Relaxed structures from a DFT study of Y on Cu's site at the 1/2⟨110⟩ edge dislocation in Cu (Fm-3m)

They can include metastable forms and reference structures, such as a clean host or a free molecule. Learned potentials proposed many of the starting structures, and made any amorphous part.

The defect in the dipole's cell (Cu743Y), relaxed in PBEsol with the first 508 atoms held:
744
Lattice="39.2928 0 0 0.0652 24.6673 2.1821 0 0 8.7284" pbc="T T T"
Cu 5.089 1.185 0.643
Cu 7.713 1.241 0.63
Cu 12.999 1.242 0.629
Cu 15.63 1.194 0.639
Cu 10.354 1.254 0.627
Cu 18.799 7.198 0.646
Cu 36.534 0.855 0.705
Cu 39.145 0.963 0.687
Cu 2.47 1.083 0.664
Cu 18.251 1.096 0.66
Cu 4.413 7.314 0.707
Cu 16.393 7.328 0.745
Cu 6.801 7.376 0.841
Cu 14.007 7.36 0.882
Cu 9.194 7.347 0.952
Cu 11.606 7.337 0.968
Cu 11.69 3.262 1.247
Cu 1.09 3.043 1.344
Cu 19.637 3.057 1.338
Cu 3.714 3.163 1.313
Cu 6.355 3.248 1.277
Cu 14.358 3.248 1.267
Cu 17.007 3.177 1.303
Cu 9.016 3.266 1.251
Cu 25.071 9.005 1.345
Cu 27.552 8.967 1.328
Cu 30.038 8.955 1.322
Cu 32.524 8.962 1.328
Cu 35.009 8.998 1.342
Cu 35.184 2.846 1.381
Cu 37.776 2.931 1.367
Cu 22.6 9.085 1.366
Cu 37.483 9.075 1.36
Cu 0.648 9.191 1.385
Cu 20.147 9.207 1.397
Cu 3.089 9.328 1.43
Cu 17.708 9.346 1.448
Cu 37.361 15.303 1.44
Cu 5.526 9.432 1.498
Cu 15.269 9.433 1.52
Cu 0.508 15.44 1.487
Cu 2.964 15.559 1.514
Cu 5.437 15.64 1.531
Cu 15.375 15.643 1.532
Cu 17.848 15.568 1.511
Cu 7.921 15.679 1.546
Cu 12.893 15.679 1.548
Cu 10.399 9.442 1.607
Cu 12.832 9.444 1.587
Cu 7.966 9.455 1.571
Cu 10.407 15.689 1.554
Cu 10.356 5.27 1.825
Cu 13.034 5.269 1.841
Cu 4.961 5.233 1.935
Cu 15.742 5.24 1.909
Cu 7.671 5.276 1.856
Cu 21.044 5.02 2.031
Cu 38.989 5.01 2.039
Cu 2.3 5.124 2.001
Cu 18.425 5.138 1.986
Cu 28.745 4.833 2.072
Cu 31.298 4.831 2.073
Cu 23.625 4.925 2.056
Cu 26.189 4.862 2.068
Cu 33.853 4.858 2.071
Cu 36.414 4.918 2.061
Cu 33.744 11.046 2.075
Cu 36.209 11.102 2.103
Cu 21.429 11.22 2.137
Cu 38.665 11.208 2.132
Cu 1.818 11.341 2.164
Cu 18.982 11.357 2.171
Cu 4.266 11.46 2.203
Cu 6.72 11.522 2.248
Cu 16.533 11.468 2.212
Cu 38.456 17.451 2.243
Cu 37.963 23.549 2.213
Cu 1.288 23.669 2.191
Cu 3.9 23.779 2.171
Cu 16.947 23.789 2.17
Cu 6.506 23.856 2.16
Cu 9.114 23.892 2.158
Cu 11.727 23.894 2.159
Cu 14.338 23.862 2.16
Cu 9.175 11.532 2.286
Cu 11.625 11.528 2.291
Cu 14.078 11.518 2.26
Cu 1.626 17.575 2.27
Cu 4.123 17.67 2.273
Cu 6.636 17.729 2.274
Cu 14.188 17.732 2.275
Cu 16.699 17.677 2.273
Cu 9.154 17.755 2.276
Cu 11.671 17.755 2.277
Cu 3.779 1.138 2.835
Cu 6.399 1.22 2.817
Cu 14.316 1.224 2.814
Cu 16.941 1.15 2.831
Cu 9.031 1.251 2.81
Cu 11.678 1.251 2.809
Cu 24.998 6.94 2.784
Cu 27.512 6.899 2.781
Cu 30.03 6.886 2.78
Cu 32.547 6.896 2.782
Cu 35.064 6.934 2.784
Cu 22.495 7.017 2.787
Cu 37.572 7.008 2.784
Cu 0.765 7.115 2.794
Cu 20.02 7.13 2.805
Cu 3.209 7.248 2.841
Cu 37.838 0.906 2.879
Cu 1.16 1.023 2.858
Cu 17.591 7.269 2.869
Cu 37.408 13.226 2.871
Cu 0.561 13.357 2.907
Cu 3.01 13.484 2.937
Cu 17.794 13.494 2.938
Cu 5.608 7.36 2.953
Cu 15.2 7.36 2.996
Cu 5.47 13.57 2.965
Cu 7.936 13.607 2.993
Cu 10.403 13.612 3.007
Cu 12.869 13.604 2.997
Cu 15.334 13.572 2.97
Cu 0.148 19.567 3.039
Cu 2.738 19.674 3.008
Cu 5.306 19.753 2.991
Cu 7.864 19.8 2.985
Cu 10.417 19.815 2.985
Cu 12.971 19.803 2.987
Cu 15.529 19.76 2.993
Cu 12.81 7.347 3.118
Cu 7.995 7.365 3.088
Cu 10.399 7.336 3.155
Cu 7.683 3.263 3.444
Cu 10.353 3.264 3.428
Cu 13.026 3.259 3.437
Cu 20.946 2.996 3.534
Cu 39.077 2.984 3.539
Cu 2.4 3.104 3.512
Cu 18.324 3.12 3.504
Cu 5.032 3.214 3.477
Cu 15.685 3.222 3.467
Cu 23.833 9.04 3.537
Cu 26.311 8.982 3.518
Cu 28.795 8.958 3.506
Cu 31.281 8.956 3.506
Cu 33.767 8.975 3.517
Cu 36.248 9.031 3.533
Cu 33.891 2.817 3.567
Cu 36.479 2.884 3.558
Cu 21.371 9.142 3.562
Cu 38.715 9.129 3.553
Cu 1.87 9.259 3.587
Cu 18.926 9.278 3.602
Cu 4.307 9.389 3.643
Cu 38.58 15.371 3.648
Cu 14.05 9.445 3.74
Cu 16.489 9.4 3.664
Cu 6.747 9.452 3.719
Cu 1.733 15.503 3.684
Cu 4.199 15.605 3.705
Cu 16.613 15.611 3.704
Cu 6.678 15.664 3.721
Cu 9.164 15.687 3.733
Cu 11.65 15.686 3.735
Cu 14.135 15.665 3.723
Cu 38.032 21.527 3.731
Cu 1.356 21.648 3.703
Cu 3.956 21.751 3.683
Cu 6.545 21.821 3.673
Cu 14.296 21.827 3.674
Cu 16.885 21.76 3.683
Cu 9.128 21.856 3.671
Cu 11.711 21.858 3.672
Cu 9.183 9.448 3.778
Cu 11.615 9.441 3.786
Cu 9.018 5.274 4.016
Cu 11.693 5.269 4.009
Cu 17.093 5.196 4.133
Cu 6.315 5.265 4.074
Cu 14.385 5.262 4.051
Cu 24.909 4.889 4.246
Cu 35.132 4.884 4.25
Cu 22.338 4.968 4.228
Cu 37.699 4.961 4.234
Cu 0.993 5.065 4.204
Cu 19.741 5.077 4.194
Cu 3.622 5.183 4.154
Cu 27.468 4.844 4.253
Cu 30.021 4.828 4.255
Cu 32.575 4.841 4.255
Cu 34.978 11.068 4.271
Cu 37.438 11.149 4.3
Cu 0.595 11.273 4.329
Cu 20.205 11.288 4.336
Cu 5.203 23.822 4.347
Cu 15.642 23.831 4.346
Cu 7.809 23.879 4.34
Cu 10.42 23.897 4.341
Cu 13.033 23.882 4.341
Cu 3.041 11.406 4.365
Cu 17.758 11.419 4.373
Cu 5.492 11.499 4.407
Cu 15.305 11.501 4.418
Cu 37.243 17.382 4.391
Cu 0.389 17.517 4.444
Cu 36.653 23.495 4.406
Cu 39.272 23.609 4.384
Cu 2.595 23.727 4.363
Cu 18.253 23.739 4.361
Cu 7.948 11.531 4.452
Cu 10.4 11.53 4.475
Cu 12.851 11.526 4.461
Cu 2.872 17.626 4.455
Cu 5.379 17.704 4.455
Cu 7.895 17.745 4.457
Cu 12.93 17.747 4.459
Cu 15.445 17.709 4.456
Cu 10.413 17.758 4.459
Cu 2.47 1.083 5.029
Cu 18.251 1.096 5.024
Cu 5.089 1.185 5.007
Cu 7.713 1.241 4.994
Cu 12.999 1.242 4.993
Cu 15.63 1.194 5.003
Cu 10.354 1.254 4.991
Cu 26.254 6.915 4.964
Cu 28.771 6.889 4.962
Cu 31.288 6.888 4.963
Cu 33.806 6.911 4.966
Cu 23.744 6.974 4.967
Cu 36.32 6.966 4.966
Cu 21.253 7.069 4.975
Cu 38.819 7.058 4.969
Cu 1.993 7.179 4.992
Cu 18.799 7.198 5.011
Cu 36.183 13.174 5.033
Cu 36.534 0.855 5.07
Cu 39.145 0.963 5.051
Cu 4.413 7.314 5.071
Cu 16.393 7.328 5.109
Cu 38.631 13.289 5.072
Cu 1.784 13.423 5.105
Cu 19.02 13.436 5.105
Cu 4.239 13.533 5.133
Cu 16.565 13.54 5.136
Cu 6.801 7.376 5.206
Cu 14.007 7.36 5.246
Cu 6.703 13.594 5.162
Cu 9.17 13.612 5.185
Cu 11.636 13.61 5.187
Cu 14.101 13.593 5.167
Cu 38.132 19.508 5.243
Cu 1.447 19.623 5.204
Cu 4.023 19.717 5.18
Cu 16.812 19.727 5.182
Cu 6.586 19.781 5.169
Cu 9.141 19.811 5.166
Cu 11.694 19.812 5.167
Cu 14.249 19.785 5.171
Cu 9.194 7.347 5.316
Cu 11.606 7.337 5.332
Cu 6.355 3.248 5.641
Cu 14.358 3.248 5.632
Cu 9.016 3.266 5.615
Cu 11.69 3.262 5.612
Cu 35.184 2.846 5.746
Cu 37.776 2.931 5.731
Cu 1.09 3.043 5.708
Cu 19.637 3.057 5.702
Cu 3.714 3.163 5.677
Cu 17.007 3.177 5.668
Cu 25.071 9.005 5.709
Cu 27.552 8.967 5.693
Cu 30.038 8.955 5.686
Cu 32.524 8.962 5.692
Cu 35.009 8.998 5.707
Cu 22.6 9.085 5.73
Cu 37.483 9.075 5.724
Cu 0.648 9.191 5.75
Cu 20.147 9.207 5.761
Cu 3.089 9.328 5.794
Cu 17.708 9.346 5.812
Cu 37.361 15.303 5.804
Cu 5.526 9.432 5.862
Cu 15.269 9.433 5.884
Cu 7.966 9.455 5.936
Cu 0.508 15.44 5.851
Cu 2.964 15.559 5.878
Cu 5.437 15.64 5.896
Cu 15.375 15.643 5.896
Cu 17.848 15.568 5.875
Cu 7.921 15.679 5.91
Cu 10.407 15.689 5.918
Cu 12.893 15.679 5.912
Cu 39.343 21.589 5.898
Cu 2.658 21.703 5.874
Cu 5.251 21.791 5.859
Cu 7.837 21.843 5.854
Cu 13.003 21.847 5.855
Cu 15.589 21.798 5.86
Cu 10.42 21.861 5.854
Cu 10.399 9.442 5.971
Cu 12.832 9.444 5.951
Cu 7.671 5.276 6.22
Cu 10.356 5.27 6.189
Cu 13.034 5.268 6.205
Cu 18.425 5.138 6.35
Cu 4.961 5.233 6.299
Cu 15.742 5.24 6.273
Cu 28.745 4.833 6.436
Cu 31.298 4.831 6.437
Cu 23.625 4.925 6.421
Cu 26.189 4.862 6.432
Cu 33.853 4.858 6.435
Cu 36.414 4.918 6.425
Cu 21.044 5.02 6.395
Cu 38.989 5.01 6.403
Cu 2.3 5.124 6.365
Cu 33.744 11.046 6.439
Cu 36.209 11.102 6.468
Cu 21.429 11.22 6.501
Cu 38.665 11.208 6.496
Cu 1.818 11.341 6.528
Cu 18.982 11.357 6.535
Cu 3.9 23.779 6.536
Cu 16.947 23.789 6.534
Cu 6.506 23.856 6.524
Cu 9.114 23.892 6.523
Cu 11.727 23.894 6.523
Cu 14.338 23.862 6.525
Cu 4.266 11.46 6.567
Cu 6.72 11.522 6.612
Cu 9.175 11.532 6.65
Cu 14.078 11.518 6.624
Cu 16.533 11.468 6.577
Cu 38.456 17.451 6.607
Cu 1.626 17.575 6.634
Cu 4.123 17.67 6.637
Cu 6.636 17.729 6.638
Cu 14.188 17.732 6.639
Cu 16.699 17.677 6.637
Cu 9.154 17.755 6.641
Cu 11.671 17.755 6.642
Cu 37.963 23.549 6.577
Cu 1.288 23.669 6.555
Cu 11.625 11.528 6.655
Cu 24.998 6.94 7.148
Cu 27.512 6.899 7.145
Cu 30.03 6.886 7.144
Cu 32.547 6.896 7.146
Cu 35.064 6.934 7.148
Cu 37.572 7.008 7.148
Cu 37.838 0.906 7.243
Cu 1.16 1.023 7.222
Cu 3.779 1.138 7.199
Cu 6.399 1.22 7.181
Cu 14.316 1.224 7.178
Cu 16.941 1.15 7.195
Cu 9.031 1.251 7.173
Cu 11.678 1.251 7.173
Cu 22.495 7.017 7.151
Cu 0.765 7.115 7.157
Cu 20.02 7.13 7.168
Cu 3.209 7.248 7.204
Cu 17.591 7.269 7.233
Cu 37.408 13.226 7.235
Cu 5.608 7.36 7.316
Cu 0.561 13.357 7.271
Cu 3.01 13.484 7.302
Cu 17.794 13.494 7.303
Cu 5.47 13.57 7.33
Cu 15.334 13.572 7.334
Cu 7.864 19.8 7.349
Cu 10.417 19.815 7.349
Cu 15.2 7.36 7.36
Cu 7.936 13.607 7.357
Cu 10.403 13.612 7.371
Cu 12.869 13.604 7.362
Cu 0.148 19.567 7.403
Cu 2.738 19.674 7.372
Cu 5.306 19.753 7.355
Cu 12.971 19.803 7.351
Cu 15.529 19.76 7.357
Cu 10.399 7.336 7.519
Cu 12.809 7.347 7.482
Cu 7.995 7.365 7.452
Cu 5.032 3.214 7.841
Cu 15.685 3.222 7.83
Cu 7.683 3.263 7.808
Cu 10.353 3.264 7.792
Cu 13.026 3.259 7.801
Cu 33.891 2.817 7.931
Cu 36.479 2.884 7.921
Cu 20.946 2.996 7.898
Cu 39.077 2.984 7.902
Cu 2.4 3.104 7.875
Cu 18.324 3.12 7.868
Cu 23.833 9.04 7.901
Cu 26.311 8.982 7.882
Cu 28.795 8.958 7.869
Cu 31.281 8.956 7.869
Cu 33.767 8.975 7.881
Cu 36.248 9.031 7.896
Cu 21.371 9.142 7.926
Cu 38.715 9.129 7.917
Cu 1.87 9.259 7.951
Cu 18.926 9.278 7.965
Cu 4.307 9.389 8.007
Cu 16.489 9.4 8.028
Cu 38.58 15.371 8.013
Cu 1.733 15.503 8.049
Cu 3.956 21.751 8.048
Cu 6.545 21.821 8.037
Cu 14.296 21.827 8.038
Cu 16.885 21.76 8.048
Cu 9.128 21.856 8.036
Cu 11.711 21.858 8.036
Cu 9.183 9.448 8.142
Cu 14.05 9.445 8.104
Cu 6.747 9.452 8.083
Cu 4.199 15.605 8.07
Cu 16.613 15.611 8.069
Cu 6.678 15.664 8.086
Cu 9.164 15.687 8.098
Cu 11.65 15.686 8.099
Cu 14.135 15.665 8.088
Cu 38.032 21.527 8.095
Cu 1.356 21.648 8.067
Cu 11.615 9.441 8.15
Cu 6.315 5.265 8.438
Cu 9.018 5.274 8.38
Cu 11.693 5.269 8.373
Cu 14.385 5.262 8.414
Cu 3.622 5.183 8.518
Cu 17.093 5.196 8.497
Cu 27.468 4.844 8.616
Cu 30.021 4.828 8.618
Cu 32.575 4.841 8.619
Cu 24.909 4.889 8.609
Cu 35.132 4.884 8.613
Cu 22.338 4.968 8.592
Cu 37.699 4.961 8.597
Cu 0.993 5.065 8.568
Cu 19.741 5.077 8.558
Cu 34.978 11.068 8.635
Cu 37.438 11.149 8.663
Cu 0.595 11.273 8.693
Cu 20.205 11.288 8.699
Cu 3.041 11.406 8.729
Cu 17.758 11.419 8.737
Cu 39.272 23.609 8.749
Cu 2.595 23.727 8.727
Cu 18.253 23.739 8.725
Cu 5.203 23.822 8.711
Cu 15.642 23.831 8.711
Cu 7.809 23.879 8.705
Cu 10.42 23.897 8.706
Cu 13.033 23.882 8.706
Cu 5.492 11.499 8.771
Cu 7.948 11.531 8.816
Cu 10.4 11.53 8.839
Cu 12.851 11.526 8.825
Cu 15.305 11.501 8.782
Cu 37.243 17.382 8.756
Cu 0.389 17.517 8.809
Cu 2.872 17.626 8.82
Cu 5.379 17.704 8.82
Cu 7.895 17.745 8.822
Cu 12.93 17.747 8.823
Cu 15.445 17.709 8.821
Cu 10.413 17.758 8.824
Cu 36.653 23.495 8.771
Cu 26.254 6.915 9.328
Cu 28.771 6.889 9.326
Cu 31.288 6.888 9.327
Cu 33.806 6.911 9.329
Cu 23.744 6.974 9.331
Cu 36.32 6.966 9.33
Cu 21.253 7.069 9.338
Cu 38.819 7.058 9.332
Cu 1.993 7.179 9.356
Cu 36.183 13.174 9.398
Cu 38.631 13.289 9.437
Cu 1.784 13.423 9.47
Cu 19.02 13.436 9.47
Cu 4.239 13.533 9.498
Cu 16.565 13.54 9.501
Cu 6.703 13.594 9.527
Cu 9.17 13.612 9.549
Cu 14.101 13.593 9.532
Cu 4.023 19.717 9.545
Cu 16.812 19.727 9.546
Cu 6.586 19.781 9.534
Cu 9.141 19.811 9.531
Cu 11.694 19.812 9.532
Cu 14.249 19.785 9.536
Cu 11.636 13.61 9.552
Cu 38.132 19.508 9.608
Cu 1.447 19.623 9.568
Cu 2.658 21.703 10.239
Cu 5.251 21.791 10.224
Cu 7.837 21.843 10.218
Cu 13.003 21.847 10.22
Cu 15.589 21.798 10.224
Cu 10.42 21.861 10.219
Cu 39.343 21.589 10.263
Cu 28.702 0.747 0.684
Cu 26.099 0.791 0.681
Cu 31.343 0.782 0.713
Cu 33.933 0.79 0.712
Cu 23.461 0.904 0.696
Cu 20.862 0.987 0.681
Cu 27.434 2.804 1.368
Cu 30.011 2.784 1.375
Cu 32.604 2.809 1.386
Cu 24.851 2.858 1.365
Cu 22.243 2.955 1.362
Cu 25.174 15.174 1.388
Cu 34.928 15.205 1.377
Cu 22.75 15.329 1.45
Cu 20.307 15.454 1.489
Cu 31.274 17.273 1.945
Cu 28.886 17.225 1.965
Cu 33.658 17.26 2.044
Cu 26.343 11.037 2.086
Cu 28.812 11.018 2.063
Cu 31.279 11.025 2.057
Cu 23.879 11.109 2.11
Cu 26.454 17.108 2.116
Cu 36.041 17.322 2.166
Cu 24.095 17.355 2.189
Cu 21.662 17.47 2.244
Cu 27.421 23.392 2.185
Cu 32.742 23.416 2.235
Cu 24.725 23.54 2.222
Cu 30.152 23.454 2.243
Cu 35.352 23.458 2.232
Cu 22.146 23.588 2.2
Cu 19.548 23.691 2.188
Cu 19.192 17.582 2.264
Cu 25.139 13.128 2.843
Cu 27.599 13.083 2.806
Cu 30.052 13.096 2.776
Cu 32.506 13.102 2.789
Cu 34.959 13.136 2.829
Cu 30.003 0.735 2.869
Cu 24.796 0.822 2.861
Cu 27.4 0.764 2.851
Cu 32.632 0.77 2.896
Cu 35.236 0.819 2.894
Cu 22.171 0.93 2.871
Cu 19.554 1.044 2.855
Cu 22.69 13.242 2.876
Cu 20.246 13.373 2.911
Cu 23.192 19.48 3.035
Cu 20.631 19.583 3.021
Cu 18.079 19.682 3.002
Cu 36.824 19.451 3.085
Cu 25.772 19.343 3.2
Cu 31.519 19.361 3.203
Cu 34.163 19.375 3.161
Cu 28.908 19.358 3.324
Cu 23.554 2.895 3.544
Cu 28.843 15.163 3.49
Cu 31.277 15.175 3.469
Cu 33.711 15.181 3.522
Cu 26.144 2.82 3.551
Cu 28.722 2.782 3.555
Cu 31.302 2.783 3.559
Cu 26.406 15.128 3.573
Cu 36.146 15.245 3.593
Cu 23.969 15.257 3.603
Cu 21.533 15.392 3.653
Cu 19.081 15.513 3.683
Cu 27.359 21.304 3.666
Cu 24.644 21.455 3.739
Cu 22.046 21.565 3.72
Cu 19.462 21.667 3.7
Cu 30.169 21.392 3.804
Cu 32.793 21.39 3.793
Cu 35.417 21.428 3.764
Cu 30.085 17.27 4.117
Cu 30.046 11.022 4.238
Cu 32.514 11.029 4.245
Cu 27.678 17.279 4.153
Cu 32.473 17.262 4.17
Cu 27.577 11.027 4.256
Cu 25.109 11.069 4.28
Cu 22.652 11.163 4.305
Cu 25.285 17.251 4.34
Cu 34.85 17.275 4.291
Cu 22.88 17.409 4.406
Cu 20.43 17.528 4.44
Cu 26.107 23.408 4.353
Cu 28.741 23.36 4.355
Cu 31.43 23.408 4.424
Cu 34.049 23.43 4.423
Cu 23.456 23.53 4.392
Cu 20.847 23.639 4.381
Cu 17.947 17.632 4.451
Cu 26.098 0.789 5.046
Cu 23.49 0.869 5.044
Cu 20.867 0.983 5.044
Cu 26.368 13.095 5.016
Cu 28.826 13.09 4.971
Cu 31.281 13.095 4.958
Cu 33.733 13.113 4.989
Cu 23.913 13.183 5.042
Cu 28.703 0.743 5.051
Cu 31.309 0.74 5.058
Cu 33.929 0.786 5.076
Cu 21.468 13.309 5.076
Cu 21.918 19.532 5.211
Cu 19.356 19.635 5.191
Cu 24.471 19.408 5.253
Cu 27.319 19.359 5.33
Cu 35.496 19.405 5.303
Cu 30.218 19.355 5.405
Cu 32.819 19.365 5.378
Cu 30.069 15.17 5.647
Cu 27.434 2.801 5.735
Cu 30.013 2.78 5.738
Cu 32.594 2.794 5.744
Cu 22.252 2.943 5.721
Cu 24.849 2.856 5.729
Cu 27.628 15.169 5.695
Cu 32.497 15.174 5.672
Cu 34.929 15.204 5.741
Cu 25.184 15.2 5.767
Cu 22.751 15.327 5.813
Cu 20.308 15.454 5.852
Cu 28.735 21.346 5.874
Cu 26.016 21.393 5.859
Cu 23.364 21.504 5.911
Cu 36.728 21.475 5.93
Cu 20.756 21.616 5.892
Cu 18.17 21.718 5.874
Cu 31.454 21.384 5.988
Cu 34.105 21.4 5.962
Cu 28.879 17.257 6.279
Cu 31.279 17.27 6.314
Cu 28.812 11.018 6.426
Cu 31.283 11.017 6.419
Cu 26.494 17.253 6.427
Cu 33.66 17.258 6.411
Cu 26.342 11.037 6.452
Cu 23.878 11.107 6.474
Cu 36.043 17.321 6.53
Cu 27.427 23.423 6.511
Cu 24.095 17.339 6.559
Cu 21.662 17.469 6.61
Cu 19.193 17.582 6.628
Cu 30.059 23.367 6.568
Cu 32.731 23.406 6.604
Cu 24.797 23.463 6.552
Cu 35.352 23.458 6.598
Cu 22.161 23.577 6.567
Cu 19.548 23.691 6.553
Cu 30.067 13.074 7.134
Cu 30.014 0.749 7.238
Cu 24.788 0.836 7.23
Cu 27.4 0.767 7.231
Cu 32.619 0.76 7.248
Cu 22.177 0.926 7.226
Cu 19.557 1.042 7.217
Cu 25.133 13.128 7.206
Cu 27.598 13.083 7.165
Cu 32.51 13.104 7.153
Cu 34.96 13.136 7.194
Cu 22.687 13.241 7.24
Cu 35.231 0.816 7.256
Cu 20.245 13.373 7.274
Cu 25.813 19.386 7.351
Cu 28.796 19.357 7.424
Cu 23.206 19.472 7.415
Cu 36.824 19.451 7.449
Cu 20.636 19.582 7.377
Cu 18.08 19.681 7.366
Cu 34.158 19.375 7.517
Cu 31.478 19.362 7.59
Cu 28.876 15.106 7.828
Cu 31.284 15.185 7.836
Cu 26.143 2.825 7.915
Cu 28.724 2.787 7.919
Cu 31.307 2.789 7.923
Cu 23.55 2.9 7.908
Cu 26.393 15.135 7.902
Cu 33.714 15.183 7.888
Cu 36.147 15.246 7.957
Cu 23.961 15.259 7.971
Cu 21.53 15.391 8.018
Cu 19.081 15.514 8.047
Cu 27.375 21.448 7.981
Cu 30.055 21.348 8.141
Cu 24.709 21.442 8.086
Cu 32.777 21.38 8.148
Cu 35.417 21.427 8.127
Cu 22.061 21.557 8.077
Cu 19.464 21.665 8.063
Cu 27.705 17.085 8.49
Cu 30.058 17.315 8.472
Cu 32.463 17.266 8.534
Cu 27.578 11.022 8.618
Cu 30.048 11.016 8.602
Cu 32.515 11.029 8.61
Cu 25.108 11.066 8.644
Cu 22.651 11.161 8.669
Cu 25.311 17.294 8.684
Cu 34.848 17.278 8.654
Cu 26.102 23.443 8.737
Cu 23.477 23.518 8.739
Cu 20.853 23.634 8.739
Cu 22.886 17.408 8.771
Cu 20.43 17.527 8.804
Cu 17.947 17.631 8.814
Cu 28.751 23.392 8.752
Cu 31.394 23.378 8.76
Cu 34.04 23.424 8.781
Cu 28.831 13.073 9.331
Cu 31.283 13.095 9.321
Cu 26.368 13.089 9.369
Cu 33.732 13.115 9.355
Cu 23.909 13.177 9.403
Cu 21.467 13.308 9.441
Cu 24.461 19.436 9.6
Cu 21.89 19.527 9.572
Cu 19.349 19.634 9.554
Y 27.341 19.384 9.73
Cu 32.85 19.362 9.729
Cu 35.502 19.405 9.663
Cu 30.21 19.374 9.783
Cu 30.069 15.164 10.007
Cu 32.494 15.177 10.038
Cu 27.634 15.118 10.056
Cu 18.171 21.718 10.238
Cu 31.484 21.393 10.334
Cu 34.107 21.4 10.322
Cu 23.33 21.518 10.268
Cu 25.872 21.522 10.318
Cu 36.729 21.475 10.294
Cu 20.751 21.615 10.252
Cu 28.908 21.481 10.379
